Relaxed point defects in Cu2ZnSiTe3S (Cm)

Each is one defect in a periodic cell, named by the atoms that it adds and removes. Nearby atoms may have rearranged, and its site needn't be the most stable one. Unless it was free, the lattice is the bulk crystal's, which may come from another functional.

One S vacancy (Cu16S7Si8Te24Zn8), relaxed in r2SCAN:
63
Lattice="-8.1501 -8.2361 0.0008 -8.1501 8.2361 0.0008 24.2813 0 -11.5242" pbc="T T T"
Cu 16.101 -1.887 -11.522
Cu 16.101 1.887 -11.522
Cu 8.027 -1.213 -10.832
Cu 8.027 1.213 -10.832
Te 12.241 0 -10.366
Te 20.401 0 -10.367
Te 16.295 -4.303 -10.348
Te 16.295 4.303 -10.348
S 11.995 -4.121 -10.197
S 16.081 0 -10.199
S 11.995 4.121 -10.197
Si 6.443 0 -9.216
Zn 9.773 0 -9.171
Zn 14.018 -4.154 -8.851
Si 10.245 -4.077 -8.875
Si 14.319 0 -8.868
Zn 18.14 0 -8.88
Si 10.245 4.077 -8.875
Zn 14.018 4.154 -8.851
Te 10.1 -2.034 -7.38
Te 6.046 -1.901 -7.407
Te 6.046 1.901 -7.407
Te 10.1 2.034 -7.38
Te 6.036 -6.227 -7.313
Te 1.957 -2.144 -7.327
Te 1.957 2.144 -7.327
Te 6.036 6.227 -7.313
Cu 3.974 -6.396 -5.777
Cu -0.077 -2.278 -5.767
Cu 8.046 -2.285 -5.846
Cu 4.01 -1.816 -5.8
Cu 4.01 1.816 -5.8
Cu -0.077 2.278 -5.767
Cu 8.046 2.285 -5.846
Cu 3.974 6.396 -5.777
Te 4.131 -4.101 -4.566
Te 0.072 0 -4.555
Te 8.217 0 -4.589
Te 4.131 4.101 -4.566
S -0.15 -4.131 -4.439
S -4.221 0 -4.403
S 3.91 0 -4.391
S -0.15 4.131 -4.439
Si -1.895 -4.086 -3.095
Zn 1.848 -4.068 -3.065
Si -5.998 0 -3.098
Zn 5.966 0 -3.099
Si -1.895 4.086 -3.095
Zn 1.848 4.068 -3.065
Zn -2.196 0 -3.046
Si 2.153 0 -3.048
Te -10.212 -2.139 -1.547
Te -1.967 -2.116 -1.475
Te -6.123 -2.013 -1.538
Te -6.123 2.013 -1.538
Te -10.212 2.139 -1.547
Te -1.967 2.116 -1.475
Te -6.24 -6.288 -1.425
Te -6.24 6.288 -1.425
Cu -12.265 -2.288 -0.036
Cu -4.076 -2.267 -0.034
Cu -12.265 2.288 -0.036
Cu -4.076 2.267 -0.034
